Relaxed surfaces of Hf2SeSi2Sb (P4/nmm)

Miller indices refer to the conventional cell with roughly a = 3.7 Å, c = 16.7 Å. A slab's termination, or an adsorbate's site, needn't be the most stable one. Unless it was free, the lattice is the bulk crystal's, which may come from another functional.

A (001) slab (4 Hf, 2 Sb, 2 Se and 4 Si atoms), relaxed in r2SCAN:
12
Lattice="3.6726 0 0 0 3.6726 0 0 0 29.8387" pbc="T T F"
Se 0.918 0.918 7.418
Hf 2.754 2.754 8.502
Si 2.754 0.918 10.619
Si 0.918 2.754 10.619
Hf 0.918 0.918 12.682
Sb 2.754 2.754 13.979
Sb 0.918 0.918 15.86
Hf 2.754 2.754 17.157
Si 2.754 0.918 19.219
Si 0.918 2.754 19.219
Hf 0.918 0.918 21.336
Se 2.754 2.754 22.421

A (110) slab (16 Hf, 8 Sb, 8 Se and 16 Si atoms), relaxed in r2SCAN:
48
Lattice="5.1939 0 0 0 16.8473 0 0 0 25.3877" pbc="T T F"
Si 2.488 4.417 8.196
Sb 2.489 7.04 8.245
Sb 5.086 9.807 8.245
Si 5.084 12.43 8.196
Se 5.084 1.064 8.599
Se 2.487 15.783 8.599
Hf 5.085 5.951 8.919
Hf 2.488 10.896 8.919
Hf 2.487 1.85 9.021
Hf 5.083 14.998 9.021
Si 1.147 4.011 10.231
Si 3.827 4.011 10.23
Si 1.23 12.836 10.23
Si 3.744 12.837 10.231
Sb 5.083 7.508 11.252
Sb 2.486 9.339 11.252
Se 2.486 0.948 11.443
Hf 5.083 1.94 11.406
Hf 2.487 6.173 11.366
Hf 5.084 10.675 11.366
Hf 2.486 14.907 11.406
Se 5.083 15.899 11.443
Si 1.188 4.106 12.694
Si 3.785 4.106 12.694
Si 1.188 12.741 12.694
Si 3.785 12.741 12.694
Se 5.083 0.948 13.945
Se 2.486 15.899 13.945
Hf 2.486 1.94 13.981
Hf 5.084 6.173 14.022
Hf 2.487 10.675 14.022
Hf 5.083 14.907 13.981
Sb 2.486 7.508 14.135
Sb 5.083 9.339 14.135
Si 1.23 4.011 15.157
Si 3.744 4.011 15.157
Si 1.147 12.837 15.157
Si 3.827 12.836 15.157
Hf 5.083 1.85 16.367
Hf 2.487 14.998 16.367
Hf 2.488 5.951 16.468
Hf 5.085 10.896 16.468
Se 2.487 1.064 16.789
Se 5.084 15.783 16.789
Sb 5.086 7.04 17.143
Sb 2.489 9.807 17.143
Si 5.084 4.417 17.191
Si 2.488 12.43 17.191

A (102) slab (16 Hf, 8 Sb, 8 Se and 16 Si atoms), relaxed in r2SCAN:
48
Lattice="3.6726 0 0 0 18.3789 0 0 0 27.5857" pbc="T T F"
Sb 0.918 5.17 7.298
Se 0.918 14.337 7.526
Si 0.918 0.908 7.999
Si 0.918 10.639 7.97
Hf 2.754 3.035 8.583
Hf 0.918 8.063 8.666
Hf 2.754 12.747 8.812
Hf 0.918 16.768 8.987
Si 2.754 9.964 9.497
Si 2.754 0.427 9.582
Sb 2.754 6.015 9.622
Se 2.754 15.248 10.208
Sb 0.918 3.481 10.775
Se 0.918 12.72 10.892
Si 0.918 9.094 11.206
Si 0.918 18.109 11.416
Hf 0.918 6.443 11.962
Hf 2.754 1.658 12.129
Hf 2.754 11.04 12.093
Hf 0.918 15.464 12.247
Si 2.754 8.335 12.806
Si 2.754 17.44 13.075
Sb 2.754 4.553 13.234
Se 2.754 13.816 13.449
Se 0.918 11.199 14.137
Sb 0.918 2.083 14.352
Si 0.918 7.575 14.511
Si 0.918 16.68 14.779
Hf 2.754 9.552 15.338
Hf 0.918 4.978 15.457
Hf 0.918 13.976 15.493
Hf 2.754 0.194 15.624
Si 2.754 6.906 16.17
Si 2.754 15.922 16.38
Se 2.754 12.296 16.694
Sb 2.754 3.156 16.811
Se 0.918 9.768 17.377
Sb 0.918 0.622 17.964
Si 0.918 6.21 18.004
Si 0.918 15.052 18.088
Hf 2.754 8.247 18.599
Hf 0.918 12.268 18.774
Hf 2.754 16.952 18.919
Hf 0.918 3.602 19.002
Si 2.754 5.729 19.586
Si 2.754 14.377 19.615
Se 2.754 10.679 20.059
Sb 2.754 1.467 20.288

A (111) slab (20 Hf, 10 Sb, 10 Se and 20 Si atoms), relaxed in r2SCAN:
60
Lattice="5.1939 0 0 2.5969 17.0463 0 0 0 27.5444" pbc="T T F"
Sb 5.194 11.142 6.877
Hf 2.597 10.39 7.795
Si 1.35 3.121 8.191
Si 3.844 3.121 8.191
Sb 5.194 5.502 8.152
Se 2.597 15.012 8.323
Hf 5.194 14.128 8.601
Se 5.194 17.023 8.713
Hf 5.194 0.903 9.052
Si 3.881 11.932 9.508
Si 6.507 11.932 9.508
Hf 2.597 5.079 9.643
Sb 2.597 8.211 9.572
Hf 5.194 9.642 10.169
Si 1.289 2.877 10.637
Si 3.905 2.877 10.637
Hf 2.597 13.78 11.024
Se 5.194 14.729 11.138
Se 2.597 16.659 11.38
Hf 2.597 0.575 11.516
Si 3.905 11.4 11.899
Si 6.483 11.4 11.899
Hf 5.194 4.75 12.247
Sb 2.597 6.002 12.296
Sb 5.194 7.852 12.46
Hf 2.597 9.115 12.755
Si 1.318 2.506 13.16
Si 3.876 2.506 13.16
Hf 5.194 13.279 13.491
Se 2.597 14.284 13.645
Se 5.194 16.248 13.899
Hf 5.194 0.207 14.054
Si 3.876 10.979 14.384
Si 6.512 10.979 14.384
Hf 2.597 4.37 14.79
Sb 5.194 5.634 15.085
Sb 2.597 7.483 15.248
Hf 5.194 8.736 15.298
Si 1.289 2.085 15.645
Si 3.905 2.085 15.645
Hf 2.597 12.91 16.028
Se 5.194 13.873 16.164
Se 2.597 15.803 16.406
Hf 5.194 16.752 16.521
Si 3.905 10.608 16.908
Si 6.483 10.608 16.908
Hf 5.194 3.844 17.376
Hf 2.597 8.407 17.901
Si 1.313 1.554 18.037
Si 3.881 1.554 18.037
Sb 2.597 5.275 17.973
Hf 5.194 12.582 18.493
Se 2.597 13.509 18.832
Hf 2.597 16.404 18.944
Se 5.194 15.52 19.222
Sb 5.194 7.983 19.392
Si 3.844 10.364 19.354
Si 6.544 10.364 19.354
Hf 2.597 3.096 19.75
Sb 5.194 2.343 20.668

A (113) slab (20 Hf, 10 Sb, 10 Se and 20 Si atoms), relaxed in r2SCAN:
60
Lattice="5.1939 0 0 2.5969 18.5615 0 0 0 26.0957" pbc="T T F"
Sb 2.597 5.798 7.328
Se 2.597 12.659 7.73
Si 3.903 9.342 7.905
Si 6.484 9.342 7.905
Hf 5.194 11.794 7.894
Sb 2.597 2.849 7.974
Hf 5.194 6.918 8.126
Se 5.194 14.56 8.648
Hf 5.194 1.811 8.663
Si 3.876 17.854 8.936
Si 6.512 17.854 8.936
Hf 2.597 15.393 9.228
Sb 5.194 4.613 9.82
Hf 2.597 10.747 9.938
Si 1.288 8.263 10.168
Si 3.906 8.263 10.168
Hf 2.597 5.827 10.36
Se 5.194 11.656 10.424
Hf 2.597 0.749 10.885
Se 2.597 13.477 11.093
Si 3.879 16.869 11.233
Si 6.508 16.869 11.233
Sb 5.194 1.906 11.439
Hf 5.194 14.382 11.488
Sb 2.597 3.561 12.248
Hf 5.194 9.627 12.271
Si 1.311 7.15 12.498
Si 3.883 7.15 12.498
Se 2.597 10.553 12.637
Hf 5.194 4.73 12.777
Hf 2.597 18.223 13.318
Se 5.194 12.4 13.458
Si 3.908 15.803 13.598
Si 6.48 15.803 13.598
Sb 2.597 0.831 13.847
Hf 2.597 13.326 13.824
Hf 2.597 8.571 14.608
Sb 5.194 2.485 14.657
Si 1.282 6.084 14.863
Si 3.912 6.084 14.863
Se 5.194 9.476 15.003
Hf 2.597 3.642 15.21
Se 2.597 11.297 15.671
Hf 5.194 17.126 15.735
Si 3.885 14.689 15.928
Si 6.503 14.689 15.928
Hf 5.194 12.206 16.158
Sb 2.597 18.339 16.276
Hf 5.194 7.56 16.868
Si 1.279 5.099 17.159
Si 3.915 5.099 17.159
Hf 5.194 2.58 17.433
Se 2.597 8.393 17.448
Hf 2.597 16.035 17.969
Sb 2.597 1.543 18.122
Hf 2.597 11.159 18.202
Si 3.888 13.611 18.191
Si 6.5 13.611 18.191
Se 5.194 10.293 18.365
Sb 5.194 17.155 18.767

A (112) slab (20 Hf, 10 Sb, 10 Se and 20 Si atoms), relaxed in r2SCAN:
60
Lattice="5.1939 0 0 0 17.6298 0 0 0 26.2419" pbc="T T F"
Sb 2.597 5.883 7.447
Hf 0 4.609 7.671
Se 0 14.652 7.696
Sb 0 8.658 7.887
Hf 2.597 13.795 7.958
Si 1.276 2.242 8.229
Si 3.918 2.242 8.229
Si 1.262 11.423 8.316
Si 3.932 11.423 8.316
Se 2.597 16.623 8.362
Hf 2.597 9.041 8.824
Hf 0 17.501 8.838
Hf 2.597 4.018 9.905
Hf 0 13.048 10.149
Sb 0 5.303 10.35
Se 2.597 14.021 10.487
Si 1.287 1.63 10.632
Si 3.907 1.63 10.632
Si 1.327 10.65 10.688
Si 3.866 10.65 10.688
Sb 2.597 7.033 10.829
Se 0 15.894 10.939
Hf 0 8.286 11.165
Hf 2.597 16.846 11.212
Hf 0 3.276 12.493
Hf 2.597 12.263 12.583
Sb 2.597 4.409 12.845
Se 0 13.225 12.84
Si 1.312 0.903 13.112
Si 3.882 0.903 13.112
Si 1.285 9.841 13.129
Si 3.909 9.841 13.129
Sb 0 6.335 13.397
Se 2.597 15.149 13.402
Hf 2.597 7.468 13.749
Hf 0 16.11 13.659
Hf 0 11.528 15.03
Hf 2.597 2.458 15.077
Se 2.597 12.48 15.303
Sb 0 3.711 15.413
Si 1.269 0.094 15.554
Si 3.924 0.094 15.554
Si 1.31 9.114 15.61
Si 3.883 9.114 15.61
Se 0 14.353 15.755
Sb 2.597 5.441 15.892
Hf 2.597 15.325 16.093
Hf 0 6.726 16.337
Hf 0 1.703 17.418
Hf 2.597 10.873 17.404
Se 0 11.751 17.88
Si 1.335 16.951 17.925
Si 3.859 16.951 17.925
Si 1.321 8.502 18.012
Si 3.872 8.502 18.012
Hf 0 14.578 18.284
Sb 2.597 2.086 18.355
Se 2.597 13.722 18.546
Hf 2.597 6.135 18.571
Sb 0 4.861 18.795

A (112) slab (20 Hf, 10 Sb, 10 Se and 20 Si atoms), relaxed in r2SCAN:
60
Lattice="5.1939 0 0 0 17.6298 0 0 0 27.4607" pbc="T T F"
Sb 2.635 9.108 7.37
Se 0.013 0.117 7.743
Si 3.53 3.231 7.834
Si 2.619 11.582 8.182
Hf 2.554 0.817 8.307
Hf 0.038 9.933 8.418
Sb 2.556 5.574 8.732
Hf 5.16 4.715 9.379
Se 0.011 14.627 9.563
Hf 2.608 13.788 9.708
Si 1.281 2.384 10.088
Si 3.936 2.384 10.071
Sb 0.04 7.76 10.124
Se 2.597 16.615 10.215
Si 1.273 11.421 10.252
Si 3.969 11.424 10.252
Hf 5.183 17.598 10.548
Hf 2.632 9.101 10.587
Hf 2.606 4.03 11.837
Hf 0.016 13.085 11.987
Sb 5.189 5.204 12.169
Se 2.608 13.994 12.293
Si 3.884 1.647 12.491
Si 1.273 1.659 12.457
Si 1.349 10.598 12.589
Si 3.898 10.601 12.587
Sb 2.613 7.014 12.686
Se 5.191 15.906 12.729
Hf 2.586 16.882 13.046
Hf 0.017 8.25 13.104
Hf 5.177 3.259 14.357
Hf 2.608 12.257 14.414
Se 0.003 13.233 14.732
Sb 2.581 4.495 14.775
Si 1.296 0.908 14.873
Si 3.845 0.911 14.872
Si 3.921 9.85 15.004
Si 1.31 9.862 14.969
Se 2.586 15.145 15.168
Sb 0.004 6.305 15.292
Hf 5.178 16.054 15.474
Hf 2.588 7.479 15.624
Hf 2.562 2.409 16.874
Hf 0.011 11.541 16.913
Si 1.225 0.085 17.209
Si 3.921 0.088 17.208
Se 2.597 12.524 17.245
Sb 5.153 3.749 17.337
Si 1.258 9.125 17.389
Si 3.912 9.125 17.373
Hf 2.586 15.351 17.753
Se 5.183 14.512 17.898
Hf 0.034 6.794 18.082
Sb 2.638 5.936 18.728
Hf 5.156 1.576 19.042
Hf 2.64 10.692 19.153
Si 2.575 17.556 19.279
Si 1.664 8.278 19.627
Se 5.181 11.393 19.718
Sb 2.559 2.401 20.09
